Relaxed structures from a DFT study of the 180° domain wall on (21-30) in wurtzite Ga0.935Sc0.065N

They can include metastable forms and reference structures, such as a clean host or a free molecule. Learned potentials proposed many of the starting structures, and made any amorphous part.

The alloy with the wall at one place (Ga101N108Sc7), relaxed in r2SCAN+rVV10:
216
Lattice="10.3751 0 -0.0009 0 8.4621 -0.0013 -0.0026 3.0148 28.382" pbc="T T T"
N 2.785 0.22 0.414
Sc 4.888 0.248 0.379
N 7.897 0.246 0.385
Ga 9.924 0.253 0.408
N 0.164 2.029 0.765
Ga 2.157 1.981 0.77
Ga 7.375 2.071 0.759
N 5.403 2.175 0.777
N 7.995 5.68 1.418
Ga 4.772 5.675 1.513
Ga 9.971 5.688 1.468
N 2.8 5.721 1.612
N 0.199 7.499 1.777
Ga 2.155 7.507 1.814
Ga 7.36 7.458 1.782
N 5.433 7.421 1.891
N 2.79 2.666 2.487
Ga 4.743 2.682 2.498
N 7.991 2.676 2.485
Ga 9.936 2.665 2.482
N 0.214 4.465 2.828
Ga 7.345 4.489 2.789
Ga 2.155 4.466 2.888
N 5.396 4.464 2.875
N 7.993 8.11 3.495
Ga 9.94 8.111 3.526
N 2.794 8.122 3.556
Ga 4.746 8.092 3.569
Ga 7.34 1.434 3.85
N 0.211 1.453 3.864
Ga 2.159 1.459 3.889
N 5.382 1.451 3.881
N 8.015 5.154 4.476
N 2.775 5.079 4.622
Ga 4.729 5.087 4.601
Ga 9.95 5.103 4.551
N 0.21 6.904 4.914
Ga 2.16 6.901 4.935
Ga 7.345 6.917 4.886
N 5.387 6.89 4.956
N 8.014 1.944 5.587
Ga 9.953 2.025 5.607
N 2.774 2.06 5.634
Ga 4.73 2.052 5.626
N 0.16 3.868 5.96
Ga 2.14 3.869 5.996
N 5.321 3.865 5.986
Sc 7.393 3.872 5.965
N 7.981 7.471 6.64
N 2.798 7.498 6.677
Ga 4.75 7.495 6.686
Ga 9.936 7.491 6.656
N 0.207 0.834 7.01
Ga 2.157 0.841 7.022
N 5.386 0.846 7.017
Ga 7.345 0.809 6.999
N 2.779 4.477 7.731
Ga 4.732 4.476 7.729
Ga 9.95 4.486 7.725
N 8.009 4.515 7.826
N 0.214 6.29 8.043
Ga 2.159 6.291 8.063
N 5.38 6.287 8.078
Ga 7.341 6.314 8.061
Ga 9.937 1.449 8.74
N 7.981 1.457 8.722
N 2.798 1.452 8.759
Ga 4.751 1.452 8.759
Ga 7.342 3.243 9.121
N 0.213 3.255 9.072
Ga 2.157 3.259 9.108
N 5.383 3.263 9.115
N 8.015 6.984 9.735
N 2.775 6.895 9.81
Ga 4.731 6.896 9.816
Ga 9.954 6.907 9.772
N 0.208 8.702 10.125
Ga 2.155 8.709 10.146
Ga 7.342 8.74 10.13
N 5.387 8.709 10.151
Ga 9.951 3.835 10.808
N 2.785 3.873 10.845
N 8.01 3.742 10.857
Ga 4.734 3.87 10.853
N 0.156 5.68 11.201
Ga 2.136 5.679 11.198
N 5.324 5.683 11.209
Sc 7.398 5.677 11.204
N 2.813 9.305 11.887
Ga 4.755 9.303 11.901
N 7.981 9.29 11.895
Ga 9.935 9.296 11.86
N 0.245 2.609 12.124
Ga 2.17 2.642 12.214
Ga 7.332 2.619 12.274
N 5.375 2.655 12.251
N 2.786 6.295 12.942
Ga 4.729 6.298 12.961
Ga 9.95 6.341 12.983
N 8.019 6.315 13.069
N 0.197 8.133 13.258
Ga 2.173 8.099 13.252
N 5.372 8.09 13.265
Ga 7.36 8.095 13.274
N 2.727 3.279 13.97
Ga 4.748 3.299 13.97
N 7.938 3.269 13.99
Sc 10.046 3.277 13.982
Ga 2.186 5.097 14.33
N 5.361 5.08 14.328
Ga 7.356 5.055 14.358
N 0.222 5.193 14.358
Ga 0.263 8.682 15.141
N 2.239 8.693 15.111
Ga 5.438 8.726 15.112
N 7.416 8.718 15.102
Ga 2.838 2.015 15.466
N 4.813 2.041 15.457
Ga 8.046 2.013 15.476
N 10.018 1.963 15.56
Ga 0.278 5.712 16.214
N 2.262 5.691 16.186
Ga 5.434 5.698 16.182
N 7.418 5.695 16.193
Ga 8.055 7.5 16.449
Ga 2.879 7.488 16.477
N 4.815 7.5 16.475
N 10.002 7.487 16.517
Ga 0.281 2.643 17.228
N 2.226 2.662 17.182
Ga 5.468 2.664 17.168
N 7.413 2.67 17.17
Ga 2.876 4.462 17.527
N 4.816 4.46 17.524
Ga 8.061 4.454 17.521
N 10.016 4.458 17.546
N 7.388 8.173 18.143
Ga 0.299 8.109 18.247
N 2.254 8.103 18.223
Ga 5.454 8.124 18.208
Ga 2.877 9.914 18.562
N 4.825 9.926 18.57
Ga 8.055 9.932 18.565
N 10.01 9.905 18.612
Ga 5.453 5.043 19.268
N 7.39 4.958 19.264
Ga 0.302 5.065 19.288
N 2.254 5.071 19.27
Ga 2.883 6.886 19.615
N 4.863 6.886 19.616
Sc 8.014 6.887 19.624
N 10.091 6.882 19.631
Ga 0.277 10.509 20.336
N 2.229 10.519 20.284
Ga 5.469 10.51 20.314
N 7.421 10.486 20.33
Ga 8.06 3.827 20.675
Ga 2.87 3.855 20.655
N 4.82 3.853 20.661
N 10.017 3.858 20.674
Ga 0.302 7.492 21.378
N 2.259 7.498 21.364
Ga 5.445 7.5 21.393
N 7.383 7.521 21.481
Ga 2.871 9.325 21.668
N 4.824 9.314 21.71
Ga 8.057 9.309 21.742
N 10.01 9.295 21.716
Ga 0.277 4.47 22.413
N 2.228 4.475 22.377
Ga 5.469 4.467 22.388
N 7.424 4.468 22.409
Ga 2.87 6.26 22.745
N 4.824 6.267 22.762
Ga 8.06 6.275 22.788
N 10.013 6.278 22.756
N 2.195 9.988 23.344
Ga 0.259 9.929 23.442
Ga 5.487 9.917 23.449
N 7.441 9.931 23.476
Ga 2.868 3.282 23.766
N 4.826 3.267 23.767
Ga 8.064 3.275 23.809
N 10.011 3.273 23.812
N 2.201 6.775 24.487
Ga 0.264 6.855 24.506
Ga 5.492 6.868 24.496
N 7.444 6.871 24.528
Sc 2.839 8.71 24.817
N 4.915 8.678 24.831
Ga 8.069 8.691 24.845
N 10.039 8.694 24.85
N 2.23 3.845 25.524
Ga 5.462 3.87 25.506
N 7.407 3.873 25.543
Ga 0.282 3.857 25.561
Ga 2.878 5.625 25.895
N 4.835 5.676 25.907
Ga 8.062 5.663 25.915
N 10.001 5.655 25.903
Ga 0.245 9.341 26.614
Ga 5.493 9.296 26.582
N 7.446 9.298 26.598
N 2.162 9.402 26.618
N 4.835 11.081 26.802
Ga 2.855 11.139 26.919
Ga 8.02 11.114 26.903
N 9.989 11.129 26.934
N 2.22 6.158 27.613
Ga 0.249 6.261 27.625
N 7.452 6.303 27.624
Ga 5.463 6.362 27.628
N 4.861 8.138 28.002
Ga 8.071 8.078 27.962
N 10.084 8.079 27.992
Sc 2.752 8.079 28.053

The alloy with the wall at one place (Ga101N108Sc7), relaxed in r2SCAN+rVV10:
216
Lattice="10.3751 0 -0.0004 0 8.4621 -0.0011 -0.0011 3.0154 28.3821" pbc="T T T"
N 2.786 0.247 0.39
Ga 9.961 0.226 0.422
Ga 4.765 0.271 0.394
N 7.987 0.252 0.388
N 5.402 2.044 0.738
N 0.197 1.97 0.846
Ga 2.165 2.019 0.751
Ga 7.378 2.021 0.756
N 2.79 5.695 1.444
Ga 4.772 5.7 1.459
N 7.957 5.704 1.501
Ga 9.942 5.722 1.502
Ga 7.335 7.512 1.741
N 0.221 7.494 1.796
Ga 2.158 7.489 1.75
N 5.388 7.507 1.761
Ga 4.748 2.667 2.449
N 2.803 2.671 2.454
N 7.985 2.674 2.463
Ga 9.93 2.652 2.511
N 0.21 4.461 2.819
Ga 2.156 4.475 2.794
N 5.385 4.469 2.815
Ga 7.335 4.455 2.819
N 8.014 8.181 3.432
N 2.772 8.108 3.499
Ga 4.724 8.112 3.505
Ga 9.952 8.134 3.514
Ga 2.154 1.46 3.84
N 5.386 1.455 3.843
N 0.207 1.464 3.905
Ga 7.342 1.475 3.853
N 2.769 5.078 4.544
N 8.016 4.963 4.555
Ga 9.953 5.047 4.569
Ga 4.721 5.074 4.551
N 0.163 6.89 4.917
Ga 2.143 6.894 4.893
N 5.312 6.891 4.893
Sc 7.389 6.892 4.912
N 7.977 2.03 5.618
N 2.801 2.063 5.559
Ga 4.752 2.054 5.584
Ga 9.932 2.054 5.631
Ga 2.155 3.861 5.931
N 5.387 3.864 5.929
Ga 7.344 3.834 5.964
N 0.205 3.86 5.972
N 2.769 7.504 6.641
Ga 4.726 7.498 6.643
Ga 9.957 7.506 6.692
N 8.02 7.528 6.769
Ga 2.158 0.871 6.946
N 5.392 0.841 6.971
N 0.205 0.857 7.021
Ga 7.343 0.852 7.029
N 2.795 4.48 7.652
Ga 4.748 4.475 7.661
N 7.982 4.474 7.698
Ga 9.936 4.475 7.705
Ga 2.156 6.265 8.022
N 5.391 6.279 8.017
N 0.203 6.28 8.067
Ga 7.344 6.28 8.076
N 2.835 1.533 8.621
Ga 4.771 1.474 8.7
N 7.959 1.474 8.763
Ga 9.911 1.462 8.756
Ga 2.154 3.286 9.044
N 5.394 3.284 9.047
N 0.197 3.269 9.1
Ga 7.34 3.283 9.096
N 2.827 6.778 9.761
Ga 4.764 6.85 9.766
N 7.958 6.875 9.819
Ga 9.909 6.886 9.802
Sc 2.183 8.712 10.088
N 5.366 8.68 10.093
Ga 7.336 8.697 10.133
N 0.108 8.707 10.157
N 2.791 3.853 10.796
Ga 4.739 3.871 10.781
N 7.996 3.878 10.836
Ga 9.941 3.869 10.852
Ga 2.143 5.632 11.164
N 0.192 5.679 11.195
N 5.396 5.665 11.184
Ga 7.341 5.669 11.211
Ga 4.775 9.325 11.84
N 7.956 9.305 11.89
Ga 9.908 9.322 11.919
N 2.855 9.406 11.884
N 5.4 2.64 12.078
N 0.197 2.659 12.226
Ga 2.184 2.687 12.203
Ga 7.362 2.654 12.183
N 2.783 6.18 12.88
Ga 4.755 6.31 12.896
N 7.962 6.299 12.925
Ga 9.952 6.324 12.921
N 0.151 8.113 13.296
Sc 2.259 8.096 13.33
N 5.322 8.114 13.267
Ga 7.336 8.079 13.254
Sc 5.357 3.253 14.043
N 7.461 3.256 14.036
N 2.286 3.245 14.091
Ga 0.267 3.28 14.077
Ga 2.854 5.047 14.445
Ga 8.04 5.039 14.415
N 10.03 5.064 14.417
N 4.828 5.169 14.454
N 7.416 8.705 15.086
Ga 0.246 8.717 15.153
Ga 5.434 8.679 15.161
N 2.21 8.731 15.277
Ga 8.057 2.037 15.406
N 10.008 2.062 15.446
Ga 2.855 2.04 15.522
N 4.785 1.97 15.554
Ga 0.27 5.685 16.142
N 7.424 5.686 16.139
N 2.219 5.689 16.163
Ga 5.474 5.695 16.171
N 4.812 7.474 16.532
Ga 8.052 7.504 16.451
N 10.001 7.488 16.502
Ga 2.87 7.485 16.557
N 7.421 2.659 17.146
Ga 5.468 2.645 17.229
Ga 0.27 2.667 17.2
N 2.216 2.683 17.238
Ga 8.056 4.449 17.515
N 4.819 4.462 17.538
N 10.012 4.476 17.538
Ga 2.869 4.478 17.556
N 7.384 8.167 18.143
Ga 0.297 8.1 18.24
Ga 5.447 8.123 18.244
N 2.249 8.098 18.29
Ga 8.055 9.931 18.545
Ga 2.864 9.92 18.61
N 4.815 9.919 18.623
N 10.013 9.908 18.579
Ga 5.444 5.04 19.287
N 7.382 4.959 19.251
Ga 0.296 5.07 19.28
N 2.252 5.078 19.301
Sc 8.005 6.886 19.63
N 10.079 6.885 19.625
Ga 2.885 6.887 19.666
N 4.864 6.883 19.65
Ga 0.271 10.511 20.327
N 2.222 10.515 20.347
Ga 5.466 10.509 20.35
N 7.421 10.487 20.303
Ga 8.055 3.825 20.662
Ga 2.866 3.858 20.691
N 4.817 3.853 20.694
N 10.012 3.861 20.665
Ga 0.295 7.494 21.367
N 2.247 7.494 21.401
Ga 5.446 7.502 21.42
N 7.385 7.533 21.488
Ga 2.865 9.309 21.733
N 4.809 9.31 21.734
Ga 8.056 9.329 21.724
N 10.018 9.3 21.72
Ga 0.269 4.466 22.409
N 2.222 4.468 22.425
Ga 5.465 4.47 22.423
N 7.421 4.474 22.388
N 10.017 6.284 22.742
Ga 2.865 6.272 22.781
N 4.808 6.269 22.777
Ga 8.057 6.264 22.781
N 7.383 9.998 23.401
Ga 0.294 9.903 23.461
N 2.249 9.913 23.478
Ga 5.443 9.934 23.461
N 10.012 3.243 23.787
Ga 2.869 3.268 23.814
N 4.817 3.277 23.821
Ga 8.056 3.291 23.793
N 7.372 6.773 24.509
Ga 0.298 6.883 24.479
N 2.254 6.879 24.525
Ga 5.438 6.858 24.516
Ga 2.882 8.695 24.865
N 4.858 8.699 24.872
Sc 8.008 8.696 24.87
N 10.085 8.697 24.869
Ga 0.275 3.853 25.523
N 7.404 3.838 25.558
N 2.225 3.868 25.555
Ga 5.458 3.857 25.568
N 9.98 5.635 25.779
Ga 8.047 5.629 25.891
Ga 2.874 5.667 25.928
N 4.825 5.664 25.927
Ga 0.301 9.348 26.624
N 2.248 9.302 26.616
Ga 5.44 9.324 26.652
N 7.366 9.344 26.726
Ga 2.846 11.111 26.919
N 4.82 11.119 26.93
Ga 8.042 11.119 26.937
N 10.032 11.139 26.922
N 2.258 6.286 27.645
Ga 5.469 6.312 27.634
N 7.498 6.297 27.645
Sc 0.153 6.299 27.652
Ga 2.856 8.068 27.985
N 4.839 8.081 27.995
Ga 8.022 8.12 28.035
N 9.999 8.227 28.023

The alloy with the wall at one place (Ga101N108Sc7), relaxed in r2SCAN+rVV10:
216
Lattice="10.3751 0 0 0 8.4621 0 -0.0022 3.0117 28.3825" pbc="T T T"
N 2.788 0.248 0.39
Ga 9.963 0.226 0.422
Ga 4.766 0.271 0.394
N 7.988 0.253 0.388
N 5.404 2.045 0.739
N 0.199 1.97 0.845
Ga 2.167 2.02 0.751
Ga 7.38 2.021 0.756
N 2.792 5.696 1.445
Ga 4.774 5.7 1.46
N 7.959 5.704 1.502
Ga 9.943 5.722 1.502
Ga 2.16 7.489 1.75
Ga 7.336 7.513 1.741
N 0.224 7.494 1.795
N 5.39 7.507 1.761
N 2.805 2.671 2.453
Ga 4.75 2.667 2.45
N 7.987 2.674 2.464
Ga 9.932 2.652 2.51
N 0.212 4.461 2.819
Ga 2.158 4.475 2.795
N 5.386 4.469 2.817
Ga 7.337 4.455 2.82
N 8.016 8.182 3.432
N 2.774 8.108 3.499
Ga 4.726 8.112 3.506
Ga 9.954 8.135 3.513
Ga 2.157 1.46 3.839
N 5.388 1.456 3.845
N 0.209 1.465 3.903
Ga 7.344 1.476 3.854
N 2.771 5.077 4.546
N 8.018 4.962 4.557
Ga 9.955 5.046 4.569
Ga 4.724 5.073 4.554
N 0.166 6.89 4.914
Ga 2.145 6.894 4.893
N 5.313 6.891 4.894
Sc 7.391 6.892 4.91
N 7.979 2.03 5.619
N 2.804 2.063 5.559
Ga 4.755 2.054 5.586
Ga 9.933 2.054 5.628
Ga 2.157 3.86 5.933
N 5.389 3.864 5.933
Ga 7.347 3.834 5.967
N 0.207 3.86 5.973
N 2.771 7.504 6.641
Ga 4.728 7.498 6.646
Ga 9.96 7.505 6.688
N 8.022 7.527 6.767
Ga 2.16 0.871 6.946
N 5.394 0.841 6.974
N 0.207 0.856 7.016
Ga 7.344 0.851 7.03
N 2.798 4.479 7.655
Ga 4.751 4.475 7.667
N 7.985 4.473 7.703
Ga 9.94 4.475 7.707
Ga 2.157 6.264 8.017
N 5.392 6.281 8.02
N 0.205 6.282 8.061
Ga 7.343 6.281 8.072
N 2.838 1.533 8.62
Ga 4.772 1.475 8.702
Ga 9.911 1.464 8.746
N 7.959 1.469 8.765
Ga 2.159 3.282 9.047
N 0.201 3.265 9.1
N 5.396 3.283 9.054
Ga 7.341 3.275 9.098
N 2.836 6.775 9.757
Ga 4.77 6.845 9.779
N 7.962 6.885 9.814
Ga 9.907 6.887 9.798
N 0.119 8.704 10.139
Sc 2.186 8.704 10.084
N 5.366 8.679 10.1
Ga 7.336 8.699 10.151
N 2.805 3.849 10.804
Ga 4.748 3.879 10.793
N 7.997 3.862 10.843
Ga 9.938 3.871 10.851
Ga 2.155 5.617 11.127
N 0.168 5.673 11.15
N 5.392 5.663 11.171
Ga 7.371 5.655 11.17
Ga 4.783 9.333 11.83
N 7.972 9.321 11.874
N 2.815 9.415 11.865
Ga 9.951 9.355 11.871
N 5.397 2.639 12.093
Ga 7.361 2.642 12.203
N 0.211 2.675 12.234
Ga 2.189 2.694 12.216
N 2.212 6.167 12.977
Ga 0.246 6.271 13.008
Ga 5.466 6.33 13.015
N 7.453 6.278 13.015
N 4.911 8.122 13.348
Sc 2.808 8.076 13.395
Ga 8.051 8.063 13.357
N 10.071 8.087 13.367
N 7.457 3.265 14.048
Ga 0.276 3.273 14.092
N 2.302 3.252 14.102
Sc 5.348 3.26 14.052
Ga 2.859 5.08 14.411
Ga 8.065 5.06 14.383
N 10.014 5.072 14.404
N 4.795 5.202 14.419
Ga 0.26 8.709 15.127
Ga 5.481 8.678 15.117
N 7.434 8.703 15.069
N 2.185 8.729 15.244
Ga 8.059 2.051 15.417
Ga 2.857 2.038 15.524
N 10.011 2.058 15.451
N 4.795 1.963 15.552
N 7.424 5.682 16.131
Ga 0.271 5.686 16.152
N 2.222 5.688 16.16
Ga 5.468 5.698 16.166
Ga 2.869 7.489 16.549
N 4.821 7.486 16.515
Ga 8.054 7.499 16.465
N 10.004 7.49 16.505
Ga 5.467 2.641 17.227
Ga 0.272 2.663 17.201
N 2.219 2.679 17.237
N 7.42 2.658 17.153
Ga 2.867 4.479 17.549
N 4.819 4.461 17.53
Ga 8.053 4.452 17.51
N 10.011 4.472 17.537
N 7.382 8.169 18.145
Ga 0.297 8.1 18.238
Ga 5.444 8.123 18.234
N 2.252 8.101 18.282
Ga 8.057 9.932 18.549
Ga 2.866 9.92 18.612
N 4.816 9.919 18.624
N 10.014 9.907 18.582
N 7.383 4.96 19.25
Ga 5.444 5.041 19.282
Ga 0.296 5.07 19.279
N 2.253 5.076 19.297
N 4.864 6.883 19.645
Sc 8.005 6.886 19.63
N 10.08 6.885 19.625
Ga 2.886 6.886 19.66
Ga 0.272 10.511 20.328
N 2.223 10.516 20.348
Ga 5.467 10.509 20.349
N 7.422 10.488 20.305
Ga 8.055 3.826 20.661
Ga 2.867 3.859 20.689
N 4.818 3.854 20.691
N 10.013 3.861 20.665
Ga 0.296 7.494 21.366
N 2.249 7.494 21.396
Ga 5.446 7.502 21.416
N 7.385 7.533 21.488
Ga 2.866 9.309 21.733
N 4.81 9.31 21.733
Ga 8.057 9.329 21.725
N 10.019 9.3 21.721
Ga 0.27 4.466 22.408
N 2.223 4.469 22.424
Ga 5.465 4.471 22.42
N 7.422 4.475 22.387
N 10.018 6.285 22.742
Ga 2.866 6.273 22.778
N 4.809 6.269 22.775
Ga 8.058 6.265 22.78
N 7.383 9.998 23.402
Ga 0.295 9.903 23.462
N 2.25 9.913 23.478
Ga 5.444 9.934 23.46
N 10.013 3.244 23.786
Ga 2.87 3.268 23.813
N 4.818 3.278 23.819
Ga 8.057 3.291 23.792
N 7.373 6.773 24.508
Ga 0.299 6.883 24.478
N 2.255 6.879 24.523
Ga 5.439 6.858 24.514
Ga 2.883 8.695 24.865
N 4.859 8.699 24.872
Sc 8.009 8.696 24.871
N 10.086 8.697 24.87
Ga 0.276 3.853 25.523
N 7.405 3.838 25.557
N 2.226 3.868 25.554
Ga 5.459 3.857 25.567
N 9.981 5.635 25.778
Ga 8.048 5.63 25.89
Ga 2.876 5.667 25.927
N 4.827 5.665 25.927
Ga 0.302 9.348 26.624
N 2.249 9.303 26.616
Ga 5.441 9.324 26.652
N 7.367 9.344 26.727
Ga 2.848 11.112 26.919
N 4.822 11.119 26.93
Ga 8.043 11.119 26.937
N 10.033 11.139 26.921
N 2.259 6.287 27.644
Ga 5.47 6.312 27.634
N 7.499 6.298 27.645
Sc 0.154 6.3 27.651
Ga 2.858 8.069 27.985
N 4.84 8.081 27.995
Ga 8.024 8.121 28.036
N 10 8.228 28.023

The alloy with the wall at one place (Ga101N108Sc7), relaxed in r2SCAN+rVV10:
216
Lattice="10.3751 0 0 0 8.4621 0 -0.0022 3.0117 28.3825" pbc="T T T"
N 2.789 0.248 0.393
Ga 9.965 0.226 0.424
Ga 4.768 0.271 0.397
N 7.99 0.252 0.39
N 5.406 2.045 0.74
N 0.2 1.971 0.847
Ga 2.169 2.02 0.753
Ga 7.382 2.021 0.758
N 2.793 5.696 1.447
Ga 4.776 5.7 1.462
N 7.961 5.704 1.503
Ga 9.945 5.723 1.504
Ga 7.338 7.513 1.743
N 0.225 7.494 1.798
Ga 2.162 7.489 1.753
N 5.391 7.507 1.764
N 2.807 2.672 2.455
Ga 4.752 2.667 2.451
N 7.989 2.674 2.465
Ga 9.933 2.652 2.513
N 0.214 4.462 2.821
Ga 2.16 4.475 2.798
N 5.388 4.469 2.819
Ga 7.338 4.455 2.821
N 8.018 8.181 3.435
N 2.776 8.108 3.503
Ga 4.727 8.112 3.508
Ga 9.956 8.135 3.517
Ga 2.158 1.461 3.842
N 5.389 1.456 3.846
N 0.211 1.465 3.905
Ga 7.346 1.476 3.854
N 2.773 5.078 4.549
N 8.02 4.964 4.557
Ga 9.957 5.047 4.571
Ga 4.725 5.074 4.556
N 0.168 6.891 4.92
Ga 2.147 6.894 4.898
N 5.315 6.891 4.897
Sc 7.393 6.892 4.914
N 7.982 2.031 5.619
N 2.805 2.064 5.562
Ga 4.756 2.055 5.586
Ga 9.936 2.055 5.631
Ga 2.16 3.862 5.938
N 5.39 3.865 5.935
Ga 7.348 3.835 5.966
N 0.21 3.861 5.974
N 2.772 7.504 6.647
Ga 4.73 7.498 6.648
Ga 9.962 7.506 6.695
N 8.024 7.528 6.771
Ga 2.162 0.872 6.949
N 5.396 0.842 6.972
N 0.209 0.858 7.021
Ga 7.347 0.853 7.028
N 2.8 4.481 7.66
Ga 4.752 4.476 7.669
N 7.986 4.475 7.699
Ga 9.941 4.476 7.706
Ga 2.161 6.266 8.03
N 5.395 6.28 8.023
N 0.208 6.28 8.071
Ga 7.349 6.281 8.078
N 2.84 1.536 8.621
Ga 4.774 1.474 8.7
N 7.962 1.476 8.762
Ga 9.915 1.463 8.754
N 0.204 3.268 9.098
Ga 2.163 3.287 9.057
N 5.396 3.283 9.057
Ga 7.344 3.284 9.099
N 2.832 6.779 9.773
Ga 4.771 6.849 9.776
N 7.965 6.879 9.821
Ga 9.919 6.884 9.81
Sc 2.19 8.717 10.09
N 5.368 8.684 10.094
Ga 7.339 8.7 10.131
N 0.115 8.708 10.151
N 2.786 3.84 10.818
Ga 4.743 3.866 10.793
N 8 3.877 10.833
Ga 9.946 3.875 10.839
Ga 2.155 5.629 11.175
N 0.198 5.684 11.205
N 5.399 5.666 11.189
Ga 7.346 5.669 11.203
Ga 4.776 9.326 11.839
N 7.96 9.306 11.885
Ga 9.913 9.306 11.911
N 2.849 9.413 11.887
N 5.433 2.641 12.109
N 0.183 2.661 12.246
Ga 7.356 2.659 12.201
Ga 2.143 2.689 12.258
N 2.821 6.147 12.92
Ga 4.754 6.276 12.933
N 7.985 6.292 12.94
Ga 9.935 6.302 12.958
Ga 7.332 8.086 13.239
N 0.161 8.103 13.286
Sc 2.275 8.089 13.324
N 5.311 8.107 13.257
N 2.733 3.244 14.017
Sc 4.84 3.269 13.985
N 7.914 3.279 13.962
Ga 9.932 3.299 13.969
Ga 2.157 5.027 14.338
N 0.166 5.079 14.331
Ga 7.374 5.096 14.328
N 5.408 5.185 14.357
Ga 0.251 8.73 15.135
Ga 5.433 8.674 15.149
N 7.406 8.691 15.078
N 2.217 8.733 15.266
Ga 2.856 2.03 15.538
Ga 8.015 2.008 15.451
N 9.993 2.046 15.464
N 4.827 1.961 15.572
Ga 0.243 5.698 16.186
N 2.226 5.691 16.183
Ga 5.466 5.708 16.214
N 7.454 5.694 16.185
Ga 2.864 7.477 16.549
N 4.803 7.477 16.526
Ga 8.06 7.503 16.451
N 10.004 7.503 16.497
Ga 5.47 2.645 17.236
Ga 0.274 2.664 17.182
N 2.219 2.683 17.233
N 7.414 2.664 17.163
Ga 8.064 4.448 17.519
Ga 2.868 4.481 17.546
N 4.816 4.457 17.541
N 10.013 4.466 17.545
N 7.384 8.174 18.141
Ga 0.3 8.107 18.24
Ga 5.447 8.127 18.242
N 2.251 8.1 18.286
Ga 2.865 9.919 18.612
N 4.814 9.92 18.63
Ga 8.06 9.931 18.555
N 10.017 9.914 18.579
Ga 5.447 5.039 19.292
N 7.384 4.957 19.258
Ga 0.301 5.069 19.286
N 2.256 5.075 19.301
N 4.867 6.883 19.647
Sc 8.005 6.887 19.625
N 10.08 6.885 19.622
Ga 2.886 6.886 19.661
Ga 0.273 10.513 20.327
N 2.224 10.516 20.348
N 7.423 10.488 20.309
Ga 5.467 10.508 20.354
Ga 8.057 3.826 20.667
Ga 2.868 3.859 20.692
N 4.819 3.853 20.697
N 10.014 3.861 20.668
Ga 0.296 7.494 21.366
N 2.249 7.494 21.398
Ga 5.448 7.502 21.419
N 7.388 7.531 21.486
Ga 2.867 9.309 21.733
N 4.811 9.309 21.737
Ga 8.059 9.327 21.727
N 10.02 9.3 21.72
Ga 0.272 4.466 22.411
N 2.224 4.468 22.427
Ga 5.467 4.47 22.425
N 7.423 4.474 22.393
N 10.02 6.285 22.742
Ga 2.867 6.273 22.78
N 4.81 6.269 22.777
Ga 8.06 6.264 22.781
N 7.385 9.997 23.404
Ga 0.297 9.903 23.462
N 2.252 9.913 23.479
Ga 5.446 9.933 23.464
N 10.014 3.243 23.789
Ga 2.871 3.267 23.816
N 4.819 3.277 23.823
Ga 8.059 3.29 23.796
N 7.374 6.773 24.509
Ga 0.3 6.883 24.479
N 2.257 6.879 24.525
Ga 5.441 6.858 24.516
Ga 2.884 8.695 24.866
N 4.86 8.699 24.875
Sc 8.011 8.696 24.873
N 10.088 8.697 24.871
Ga 0.277 3.853 25.525
N 7.407 3.838 25.56
N 2.228 3.868 25.557
Ga 5.46 3.857 25.57
N 9.983 5.635 25.779
Ga 8.05 5.629 25.892
Ga 2.877 5.667 25.928
N 4.828 5.664 25.929
Ga 0.304 9.348 26.625
N 2.251 9.302 26.618
Ga 5.443 9.324 26.654
N 7.369 9.344 26.729
Ga 2.849 11.111 26.921
N 4.823 11.119 26.933
Ga 8.045 11.119 26.94
N 10.035 11.139 26.924
N 2.261 6.287 27.646
Ga 5.471 6.312 27.635
N 7.5 6.298 27.646
Sc 0.156 6.3 27.653
Ga 2.859 8.069 27.987
N 4.842 8.081 27.997
Ga 8.025 8.121 28.038
N 10.002 8.227 28.025
